Relaxed structures from a DFT study of interstitial F at the 1/2⟨111⟩ edge dislocation in W (Im-3m)

They can include metastable forms and reference structures, such as a clean host or a free molecule. Learned potentials proposed many of the starting structures, and made any amorphous part.

The defect in the dipole's cell (FW609), relaxed in PBEsol with the first 426 atoms held:
610
Lattice="39.8148 0 0 0.4843 31.2347 -2.5757 0 0 7.7272" pbc="T T T"
W 19.298 15.622 -1.289
W 0.711 15.689 -1.291
W 3.355 15.82 -1.294
W 16.659 15.759 -1.286
W 6.01 15.929 -1.294
W 14.012 15.882 -1.284
W 8.679 15.984 -1.291
W 11.351 15.967 -1.287
W 0.592 20.234 -1.29
W 3.272 20.339 -1.292
W 16.762 20.297 -1.286
W 5.967 20.417 -1.292
W 11.377 20.444 -1.288
W 14.076 20.389 -1.286
W 8.672 20.455 -1.29
W 3.152 24.807 -1.289
W 16.925 24.777 -1.291
W 5.909 24.88 -1.291
W 8.663 24.918 -1.29
W 11.415 24.911 -1.289
W 14.168 24.861 -1.289
W 40.011 29.091 -1.287
W 3.028 29.21 -1.289
W 17.08 29.177 -1.29
W 5.849 29.31 -1.29
W 14.257 29.289 -1.29
W 8.653 29.368 -1.291
W 11.45 29.361 -1.29
W 5.374 9.097 -0.057
W 7.901 9.272 -0.063
W 0.574 0.068 -0.001
W 17.627 0.074 -0.002
W 3.426 0.197 -0.001
W 14.772 0.211 -0.003
W 6.273 0.311 -0.003
W 11.928 0.324 0
W 9.102 0.365 -0.002
W 26.237 4.12 -0.001
W 29.012 4.095 0
W 31.789 4.123 0.001
W 23.455 4.192 0
W 34.573 4.195 0
W 20.657 4.295 0.002
W 37.372 4.295 -0.003
W 0.37 4.408 -0.006
W 17.84 4.415 0.005
W 3.21 4.536 -0.01
W 14.991 4.553 0.006
W 6.105 4.687 -0.01
W 12.079 4.715 -0.001
W 9.093 4.819 0
W 23.569 8.638 -0.002
W 26.292 8.576 -0.002
W 29.019 8.553 -0.001
W 31.748 8.574 0.001
W 34.474 8.634 0.002
W 20.855 8.729 0.001
W 37.193 8.722 -0.002
W 18.154 8.838 0.008
W 39.901 8.827 -0.008
W 2.76 8.949 -0.023
W 15.489 8.968 0.026
W 10.375 9.293 0.041
W 31.713 13.048 0.002
W 23.664 13.137 -0.005
W 26.338 13.055 -0.004
W 34.39 13.124 0.003
W 37.052 13.234 0.002
W 21.007 13.252 -0.003
W 18.364 13.384 -0.001
W 39.701 13.363 0
W 2.523 13.502 -0.004
W 15.731 13.528 0.002
W 5.157 13.643 -0.005
W 7.801 13.742 -0.004
W 13.098 13.666 0.002
W 10.452 13.753 0
W 18.472 17.949 0.001
W 39.592 17.923 -0.003
W 2.43 18.047 -0.005
W 5.097 18.148 -0.005
W 15.82 18.071 0.002
W 7.779 18.21 -0.003
W 10.468 18.217 0
W 13.151 18.166 0.002
W 2.308 22.552 -0.002
W 5.031 22.632 -0.004
W 15.933 22.578 -0.001
W 7.758 22.681 -0.003
W 10.486 22.687 -0.001
W 13.212 22.651 0
W 18.875 26.91 -0.005
W 2.158 26.983 0
W 16.072 27.02 -0.002
W 4.952 27.076 -0.002
W 7.733 27.134 -0.003
W 10.508 27.145 -0.002
W 13.285 27.104 -0.001
W 38.972 31.217 -0.001
W 12.895 9.13 0.063
W 7.845 6.914 1.249
W 22.458 2.027 1.288
W 36.509 2.071 1.286
W 19.623 2.152 1.289
W 39.346 2.193 1.285
W 2.385 2.325 1.284
W 16.77 2.29 1.288
W 13.895 2.44 1.286
W 5.261 2.468 1.286
W 8.141 2.579 1.282
W 11.014 2.568 1.288
W 28.098 6.325 1.287
W 30.85 6.332 1.288
W 22.591 6.436 1.289
W 25.346 6.362 1.287
W 33.605 6.383 1.288
W 19.829 6.534 1.292
W 36.365 6.465 1.286
W 17.058 6.646 1.3
W 39.13 6.564 1.281
W 2.091 6.674 1.271
W 4.908 6.789 1.259
W 14.248 6.765 1.31
W 11.331 6.902 1.325
W 25.418 10.831 1.284
W 28.12 10.79 1.286
W 30.826 10.796 1.288
W 33.528 10.847 1.29
W 22.728 10.913 1.284
W 36.219 10.936 1.29
W 20.054 11.022 1.287
W 38.894 11.047 1.287
W 17.401 11.149 1.293
W 1.731 11.175 1.279
W 4.355 11.326 1.27
W 14.775 11.3 1.302
W 6.958 11.479 1.267
W 9.565 11.543 1.288
W 12.173 11.461 1.306
W 20.178 15.576 1.285
W 38.766 15.598 1.287
W 1.592 15.734 1.284
W 17.539 15.714 1.289
W 14.896 15.844 1.292
W 4.239 15.86 1.281
W 12.24 15.945 1.29
W 6.899 15.955 1.283
W 9.57 15.986 1.287
W 1.483 20.271 1.284
W 17.653 20.261 1.288
W 4.169 20.369 1.283
W 6.868 20.435 1.285
W 12.278 20.431 1.289
W 14.973 20.361 1.29
W 9.574 20.457 1.287
W 1.309 24.746 1.289
W 17.845 24.745 1.283
W 4.072 24.835 1.286
W 15.086 24.836 1.286
W 6.828 24.898 1.285
W 9.58 24.921 1.286
W 12.332 24.899 1.287
W 1.141 29.131 1.288
W 18.025 29.135 1.285
W 3.97 29.246 1.286
W 6.786 29.336 1.285
W 12.383 29.343 1.285
W 15.196 29.255 1.286
W 9.586 29.374 1.285
W 3.644 8.994 2.544
W 6.228 9.16 2.504
W 8.746 9.3 2.54
W 18.579 0.028 2.575
W 1.525 0.112 2.575
W 4.377 0.238 2.574
W 15.724 0.166 2.573
W 7.218 0.338 2.571
W 12.874 0.291 2.574
W 10.042 0.362 2.574
W 27.163 4.106 2.575
W 29.937 4.099 2.576
W 32.716 4.143 2.576
W 24.384 4.164 2.575
W 35.505 4.226 2.575
W 21.591 4.258 2.577
W 38.308 4.331 2.572
W 1.313 4.449 2.568
W 18.781 4.373 2.579
W 15.946 4.505 2.583
W 4.167 4.583 2.566
W 7.089 4.737 2.574
W 13.058 4.661 2.581
W 10.076 4.81 2.566
W 24.476 8.614 2.573
W 27.2 8.563 2.574
W 29.928 8.555 2.576
W 32.656 8.59 2.577
W 21.758 8.696 2.575
W 35.381 8.661 2.577
W 19.052 8.8 2.581
W 38.098 8.755 2.572
W 0.982 8.865 2.564
W 16.375 8.921 2.593
W 13.754 9.07 2.625
W 11.222 9.255 2.642
W 24.554 13.105 2.571
W 32.607 13.068 2.578
W 21.891 13.211 2.572
W 35.28 13.158 2.579
W 19.244 13.339 2.574
W 37.936 13.276 2.577
W 0.766 13.408 2.574
W 16.608 13.479 2.577
W 3.401 13.55 2.571
W 13.976 13.623 2.578
W 6.037 13.683 2.571
W 11.336 13.732 2.577
W 8.685 13.758 2.573
W 19.353 17.905 2.576
W 0.66 17.966 2.572
W 16.705 18.033 2.577
W 3.317 18.084 2.57
W 14.043 18.138 2.578
W 5.99 18.174 2.571
W 8.675 18.219 2.573
W 11.364 18.205 2.576
W 0.498 22.487 2.577
W 16.838 22.548 2.574
W 3.215 22.581 2.572
W 14.12 22.63 2.576
W 5.939 22.653 2.572
W 8.667 22.688 2.573
W 11.395 22.68 2.575
W 40.102 26.911 2.577
W 3.09 27.016 2.574
W 17.005 26.986 2.572
W 5.88 27.1 2.573
W 8.658 27.144 2.573
W 11.433 27.137 2.574
W 14.212 27.08 2.574
W 20.015 31.216 2.575
W 3.022 6.712 3.841
W 5.87 6.835 3.829
W 5.223 11.382 3.842
W 7.826 11.514 3.846
W 23.399 1.989 3.863
W 34.625 1.996 3.863
W 20.57 2.109 3.864
W 37.454 2.111 3.861
W 0.48 2.236 3.86
W 17.724 2.243 3.864
W 3.342 2.372 3.86
W 14.856 2.39 3.862
W 6.223 2.512 3.862
W 11.973 2.532 3.86
W 9.099 2.584 3.859
W 26.263 6.345 3.862
W 29.015 6.322 3.863
W 31.768 6.345 3.864
W 23.51 6.408 3.863
W 34.524 6.407 3.863
W 20.75 6.499 3.866
W 37.286 6.497 3.86
W 0.238 6.599 3.854
W 17.984 6.607 3.872
W 15.193 6.724 3.884
W 8.96 6.919 3.85
W 12.319 6.864 3.899
W 26.318 10.813 3.861
W 29.022 10.786 3.862
W 31.728 10.808 3.864
W 23.624 10.882 3.859
W 34.427 10.874 3.866
W 20.943 10.983 3.861
W 37.113 10.971 3.865
W 18.283 11.105 3.866
W 39.78 11.088 3.86
W 2.609 11.222 3.852
W 15.648 11.246 3.874
W 13.041 11.413 3.883
W 10.437 11.53 3.874
W 21.058 15.53 3.86
W 37.005 15.508 3.865
W 39.646 15.643 3.862
W 18.419 15.668 3.863
W 2.473 15.778 3.858
W 15.778 15.802 3.867
W 5.124 15.897 3.857
W 13.127 15.916 3.867
W 7.788 15.974 3.86
W 10.46 15.981 3.864
W 18.542 20.222 3.863
W 2.377 20.306 3.859
W 15.868 20.331 3.865
W 5.068 20.395 3.859
W 7.77 20.447 3.861
W 13.178 20.412 3.865
W 10.476 20.453 3.863
W 2.231 24.778 3.863
W 16.005 24.808 3.861
W 4.99 24.859 3.861
W 7.746 24.911 3.861
W 10.498 24.919 3.862
W 13.25 24.882 3.862
W 39.063 29.049 3.864
W 18.971 29.092 3.86
W 2.086 29.171 3.863
W 16.137 29.217 3.861
W 4.91 29.28 3.861
W 13.319 29.319 3.861
W 7.72 29.356 3.861
W 10.518 29.371 3.861
W 16.676 0.12 5.149
W 5.325 0.277 5.149
W 13.822 0.253 5.149
W 8.161 0.356 5.148
W 36.438 4.259 5.149
W 39.246 4.369 5.146
W 2.259 4.491 5.142
W 5.133 4.634 5.141
W 11.078 4.768 5.137
W 25.384 8.593 5.149
W 39.001 8.79 5.146
W 1.873 8.905 5.135
W 4.513 9.043 5.108
W 7.064 9.223 5.073
W 25.445 13.078 5.147
W 22.777 13.173 5.147
W 20.125 13.295 5.148
W 1.645 13.455 5.149
W 4.278 13.598 5.146
W 6.918 13.717 5.147
W 38.711 17.879 5.149
W 1.544 18.008 5.147
W 4.206 18.118 5.146
W 6.884 18.195 5.147
W 17.742 22.515 5.148
W 4.122 22.608 5.147
W 6.848 22.669 5.148
W 17.939 26.949 5.147
W 6.806 27.119 5.148
W 9.583 27.148 5.149
W 15.141 27.052 5.149
W 39.438 0.025 5.15
W 2.475 0.155 5.151
W 10.984 0.347 5.151
W 25.311 4.14 5.151
W 28.088 4.098 5.151
W 30.863 4.108 5.152
W 22.524 4.224 5.152
W 33.644 4.167 5.151
W 19.72 4.334 5.154
W 16.896 4.459 5.158
W 14.028 4.606 5.156
W 8.095 4.783 5.159
W 28.11 8.556 5.15
W 30.838 8.562 5.152
W 33.565 8.611 5.153
W 22.663 8.666 5.15
W 36.287 8.69 5.151
W 19.952 8.763 5.154
W 17.263 8.878 5.163
W 14.616 9.017 5.187
W 12.057 9.2 5.225
W 9.556 9.3 5.156
W 33.499 13.094 5.154
W 36.167 13.195 5.154
W 38.819 13.319 5.152
W 17.486 13.431 5.151
W 14.854 13.577 5.154
W 12.218 13.703 5.154
W 9.568 13.762 5.15
W 17.589 17.992 5.153
W 14.932 18.106 5.154
W 9.572 18.221 5.15
W 12.259 18.189 5.153
W 1.403 22.52 5.151
W 15.027 22.606 5.151
W 9.577 22.69 5.15
W 12.304 22.668 5.151
W 1.223 26.947 5.152
W 4.022 27.047 5.15
W 12.358 27.123 5.15
W 20.968 31.17 5.151
W 38.021 31.173 5.15
W 35.567 2.032 6.438
W 21.515 2.067 6.44
W 18.675 2.197 6.44
W 38.399 2.151 6.436
W 1.431 2.28 6.436
W 15.814 2.339 6.439
W 4.301 2.42 6.437
W 12.933 2.49 6.436
W 7.182 2.55 6.436
W 10.057 2.582 6.439
W 27.181 6.332 6.438
W 29.933 6.325 6.439
W 24.428 6.383 6.439
W 32.686 6.362 6.44
W 35.444 6.435 6.438
W 21.671 6.467 6.441
W 38.208 6.53 6.435
W 1.163 6.636 6.426
W 18.907 6.569 6.446
W 3.961 6.749 6.413
W 6.849 6.882 6.393
W 27.219 10.799 6.437
W 29.924 10.788 6.439
W 32.629 10.825 6.441
W 21.835 10.947 6.436
W 24.52 10.855 6.435
W 35.324 10.903 6.442
W 38.005 11.008 6.439
W 0.849 11.131 6.433
W 19.167 11.063 6.44
W 16.523 11.196 6.447
W 3.483 11.273 6.424
W 6.089 11.435 6.417
W 8.694 11.537 6.429
W 21.938 15.485 6.435
W 37.886 15.553 6.44
W 16.128 6.685 6.456
W 13.293 6.811 6.466
W 10.273 6.922 6.451
W 13.906 11.357 6.457
W 11.304 11.501 6.455
W 27.288 19.736 -1.3
W 29.903 19.69 -1.278
W 32.518 19.794 -1.273
W 24.683 19.884 -1.301
W 22.066 20.044 -1.292
W 35.122 19.965 -1.283
W 37.752 20.108 -1.289
W 19.425 20.178 -1.289
W 25.193 24.425 -1.305
W 34.682 24.493 -1.274
W 22.433 24.558 -1.303
W 37.453 24.605 -1.281
W 0.394 24.712 -1.286
W 19.679 24.674 -1.295
W 28.538 28.65 -1.288
W 31.429 28.7 -1.284
W 25.653 28.753 -1.286
W 34.309 28.834 -1.29
W 22.771 28.912 -1.288
W 37.172 28.968 -1.286
W 19.916 29.05 -1.29
W 27.877 24.18 -1.217
W 31.927 24.317 -1.192
W 29.024 13.02 -0.001
W 26.375 17.533 -0.002
W 29.027 17.477 -0.001
W 31.68 17.52 0.002
W 34.321 17.64 0.001
W 23.739 17.663 -0.004
W 21.109 17.81 -0.001
W 36.953 17.785 -0.001
W 26.523 22.028 -0.039
W 29.039 21.951 -0.011
W 31.535 22.011 0.048
W 23.959 22.218 -0.022
W 34.1 22.189 0.022
W 36.736 22.334 0.007
W 21.318 22.363 -0.008
W 39.417 22.449 0.002
W 18.639 22.478 -0.003
W 27.487 26.455 0.035
W 30.55 26.489 0.019
W 33.505 26.633 0.009
W 24.532 26.652 -0.003
W 21.683 26.79 -0.007
W 36.358 26.758 0.006
W 39.171 26.875 0.002
W 27.609 30.896 0.003
W 30.432 30.884 0.004
W 24.773 30.992 0.002
W 33.274 30.97 -0.001
W 21.917 31.127 0
W 36.123 31.091 -0.002
W 25.276 1.926 1.287
W 28.078 1.871 1.289
W 30.873 1.887 1.288
W 33.685 1.966 1.288
W 25.468 15.326 1.282
W 28.136 15.259 1.286
W 30.808 15.266 1.288
W 33.473 15.344 1.292
W 22.818 15.44 1.284
W 36.124 15.462 1.289
W 28.156 19.708 1.278
W 30.773 19.727 1.295
W 25.546 19.82 1.276
W 33.38 19.855 1.298
W 22.939 19.992 1.282
W 35.995 20.015 1.291
W 20.308 20.136 1.286
W 38.635 20.151 1.286
W 29.796 24.309 1.298
W 26.181 24.365 1.274
W 32.819 24.407 1.287
W 23.365 24.517 1.274
W 35.609 24.531 1.302
W 20.598 24.637 1.281
W 38.372 24.642 1.291
W 26.62 28.708 1.291
W 29.498 28.65 1.299
W 32.389 28.743 1.287
W 23.726 28.865 1.288
W 35.268 28.882 1.289
W 20.865 29.005 1.286
W 38.122 29.011 1.289
W 27.362 21.976 2.529
W 24.827 22.163 2.547
W 27.232 13.037 2.572
W 29.921 13.022 2.576
W 27.259 17.504 2.571
W 29.913 17.48 2.576
W 24.617 17.617 2.574
W 32.562 17.555 2.574
W 35.198 17.688 2.577
W 21.987 17.763 2.575
W 37.832 17.831 2.574
W 29.847 21.943 2.608
W 32.38 22.081 2.603
W 34.97 22.244 2.59
W 22.208 22.32 2.565
W 19.537 22.441 2.571
W 37.625 22.374 2.58
W 28.506 26.388 2.59
W 31.557 26.522 2.576
W 25.5 26.599 2.563
W 22.63 26.746 2.569
W 34.46 26.671 2.583
W 37.298 26.798 2.58
W 19.807 26.873 2.57
W 28.554 30.872 2.581
W 31.38 30.908 2.578
W 25.718 30.952 2.576
W 34.222 31.009 2.575
W 22.869 31.082 2.577
W 37.074 31.134 2.574
W 26.415 19.774 3.85
W 27.097 24.307 3.812
W 31.029 24.28 3.775
W 24.303 24.478 3.843
W 26.214 1.899 3.865
W 29.008 1.868 3.865
W 31.808 1.906 3.864
W 26.355 15.294 3.859
W 29.026 15.253 3.862
W 31.698 15.285 3.866
W 23.7 15.398 3.859
W 34.359 15.38 3.866
W 29.027 19.68 3.853
W 31.64 19.76 3.874
W 23.812 19.942 3.857
W 34.247 19.915 3.869
W 21.189 20.091 3.861
W 36.872 20.063 3.864
W 39.521 20.192 3.861
W 33.749 24.45 3.88
W 21.516 24.598 3.853
W 36.534 24.567 3.874
W 18.761 24.71 3.858
W 39.288 24.678 3.867
W 27.561 28.667 3.858
W 30.45 28.655 3.875
W 24.687 28.812 3.863
W 33.348 28.785 3.865
W 36.22 28.925 3.863
W 21.817 28.96 3.862
W 28.128 13.024 5.15
W 28.142 17.482 5.148
W 25.496 17.574 5.149
W 22.863 17.713 5.149
W 28.208 21.899 5.126
W 25.69 22.113 5.116
W 23.089 22.272 5.134
W 20.432 22.402 5.145
W 29.431 26.499 5.13
W 23.578 26.702 5.141
W 20.744 26.834 5.145
W 35.173 31.05 5.149
W 30.817 13.031 5.152
W 30.797 17.493 5.152
W 33.44 17.597 5.151
W 36.075 17.737 5.151
W 20.231 17.857 5.152
W 30.724 21.897 5.171
W 33.242 22.134 5.182
W 35.851 22.29 5.162
W 38.52 22.411 5.155
W 26.473 26.532 5.151
W 32.516 26.568 5.173
W 35.411 26.717 5.159
W 38.235 26.837 5.155
W 26.669 30.915 5.152
W 29.492 30.874 5.155
W 32.323 30.933 5.151
W 23.822 31.036 5.154
F 29.847 24.441 5.566
W 27.146 1.88 6.44
W 29.941 1.874 6.44
W 32.746 1.933 6.44
W 24.34 1.956 6.44
W 27.245 15.273 6.436
W 29.917 15.255 6.44
W 32.587 15.311 6.442
W 24.583 15.359 6.434
W 35.242 15.421 6.442

The defect in the perfect supercell (FW216), relaxed in PBEsol with the first 32 atoms held:
217
Lattice="21.8559 0 0 10.9279 20.0759 3.8636 0 0 7.7272" pbc="T T T"
W 15.481 6.692 1.288
W 14.571 0 2.576
W 14.571 8.923 2.576
W 9.107 13.384 2.576
W 20.035 13.384 2.576
W 13.66 11.153 3.864
W 16.392 11.153 3.864
W 24.588 15.615 3.864
W 27.32 15.615 3.864
W 15.481 0 5.152
W 15.481 8.923 5.152
W 10.017 13.384 5.152
W 20.945 13.384 5.152
W 26.409 17.845 5.152
W 14.571 6.692 6.439
W 11.839 11.153 6.439
W 14.571 11.153 6.439
W 17.303 11.153 6.439
W 22.767 15.615 6.439
W 25.499 15.615 6.439
W 28.231 15.615 6.439
W 13.66 8.923 7.727
W 16.392 8.923 7.727
W 24.588 17.845 7.727
W 27.32 17.845 7.727
W 12.749 11.153 9.015
W 15.481 11.153 9.015
W 18.213 11.153 9.015
W 23.677 15.615 9.015
W 26.409 15.615 9.015
W 29.141 15.615 9.015
W 25.499 17.845 10.303
W 16.391 -0.001 0.001
W 1.779 2.214 1.3
W 7.306 2.23 1.281
W 10.028 2.231 1.286
W 12.756 2.227 1.289
W 15.481 2.23 1.287
W 18.207 2.229 1.289
W 20.929 2.226 1.292
W 7.318 6.728 1.299
W 18.202 6.696 1.289
W 20.924 6.705 1.294
W 23.647 6.731 1.302
W 4.623 2.06 1.459
W 11.844 -0.001 2.575
W 3.629 4.477 2.612
W 6.386 4.458 2.579
W 9.122 4.466 2.574
W 11.848 4.462 2.575
W 14.572 4.462 2.575
W 17.297 4.461 2.579
W 20.02 4.463 2.577
W 22.747 4.462 2.59
W 6.378 8.932 2.573
W 9.116 8.934 2.575
W 11.843 8.926 2.575
W 17.299 8.925 2.577
W 20.027 8.93 2.578
W 22.758 8.941 2.585
W 25.495 8.93 2.574
W 11.838 13.381 2.577
W 14.57 13.379 2.576
W 17.303 13.379 2.576
W 22.766 13.387 2.576
W 2.707 2.211 3.841
W 5.494 2.211 3.887
W 8.213 2.227 3.86
W 10.939 2.229 3.861
W 13.663 2.23 3.863
W 16.39 2.23 3.864
W 19.114 2.229 3.866
W 21.84 2.228 3.868
W 5.474 6.707 3.855
W 8.207 6.702 3.858
W 10.935 6.695 3.861
W 13.663 6.694 3.863
W 16.389 6.694 3.864
W 19.117 6.695 3.865
W 21.845 6.701 3.865
W 24.58 6.705 3.868
W 8.197 11.159 3.861
W 10.93 11.156 3.863
W 19.122 11.155 3.864
W 21.854 11.159 3.864
W 24.589 11.161 3.864
W 27.318 11.161 3.861
W 10.927 15.609 3.865
W 13.658 15.605 3.865
W 16.394 15.605 3.864
W 19.126 15.609 3.863
W 21.858 15.613 3.863
W 30.051 15.614 3.864
W 13.652 20.058 3.869
W 16.4 20.057 3.863
W 19.136 20.063 3.869
W 21.863 20.073 3.864
W 30.045 20.073 3.865
W 32.773 20.063 3.861
W 4.565 4.476 5.116
W 7.307 4.464 5.134
W 10.033 4.463 5.149
W 12.755 4.461 5.148
W 23.663 4.462 5.147
W 7.294 8.943 5.14
W 10.025 8.93 5.148
W 26.411 8.932 5.149
W 18.209 -0.001 5.153
W 15.481 4.462 5.153
W 18.204 4.463 5.151
W 20.93 4.465 5.15
W 12.753 8.925 5.15
W 18.209 8.925 5.152
W 20.936 8.934 5.15
W 23.675 8.932 5.151
W 7.285 13.386 5.15
W 12.75 13.379 5.152
W 15.482 13.379 5.151
W 18.214 13.381 5.151
W 23.678 13.387 5.151
W 26.41 13.387 5.152
W 10.012 17.84 5.153
W 12.746 17.834 5.153
W 15.486 17.824 5.15
W 18.221 17.834 5.151
W 20.951 17.84 5.153
W 23.68 17.844 5.151
W 29.139 17.843 5.152
W 3.577 2.075 6.275
W 6.421 2.218 6.429
W 9.124 2.227 6.435
W 11.847 2.229 6.437
W 14.572 2.23 6.44
W 17.297 2.227 6.439
W 20.025 2.231 6.442
W 22.747 2.228 6.445
W 3.65 6.705 6.433
W 6.406 6.731 6.42
W 9.127 6.705 6.432
W 11.85 6.696 6.437
W 17.297 6.696 6.439
W 20.02 6.698 6.441
W 22.734 6.729 6.424
W 6.376 11.162 6.437
W 9.111 11.16 6.438
W 20.034 11.156 6.44
W 22.766 11.159 6.44
W 25.499 11.159 6.438
W 9.104 15.612 6.439
W 11.835 15.606 6.439
W 14.569 15.6 6.439
W 17.305 15.605 6.439
W 20.038 15.61 6.439
W 11.827 20.066 6.439
W 20.045 20.071 6.439
W 28.227 20.074 6.44
W 30.957 20.072 6.442
W 14.564 20.024 6.455
W 17.333 20.033 6.457
W 13.662 -0.001 7.726
F 4.098 3.359 7.743
W 8.25 4.477 7.723
W 10.952 4.462 7.724
W 13.664 4.462 7.727
W 16.389 4.461 7.727
W 19.1 4.462 7.729
W 21.803 4.478 7.731
W 2.532 4.623 7.717
W 5.663 4.623 7.723
W 5.466 8.934 7.726
W 8.203 8.932 7.721
W 10.933 8.927 7.725
W 19.119 8.927 7.729
W 21.849 8.932 7.73
W 24.587 8.934 7.726
W 8.197 13.386 7.727
W 10.928 13.383 7.728
W 13.659 13.379 7.728
W 16.393 13.379 7.728
W 19.125 13.382 7.727
W 21.857 13.385 7.727
W 24.588 13.388 7.727
W 27.32 13.388 7.726
W 10.918 17.832 7.726
W 13.653 17.82 7.732
W 16.399 17.819 7.726
W 19.135 17.832 7.729
W 21.861 17.843 7.727
W 30.047 17.843 7.728
W 4.55 6.704 9.017
W 10.032 6.698 9.011
W 12.755 6.696 9.015
W 7.286 11.16 9.012
W 10.019 11.157 9.014
W 20.942 11.159 9.015
W 23.677 11.16 9.015
W 26.409 11.16 9.014
W 10.014 15.61 9.017
W 12.748 15.607 9.017
W 15.482 15.601 9.017
W 18.217 15.605 9.017
W 20.948 15.612 9.016
W 12.722 20.036 9.002
W 15.488 20.028 9.004
W 18.227 20.066 9.018
W 20.954 20.072 9.014
W 23.681 20.074 9.015
W 31.865 20.07 9.017
W 25.499 13.387 10.302
W 28.231 13.388 10.301
W 11.831 17.835 10.307
W 14.569 17.826 10.307
W 17.307 17.833 10.303
W 20.041 17.84 10.303
W 22.77 17.843 10.303
W 28.228 17.844 10.304
W 30.957 17.841 10.303
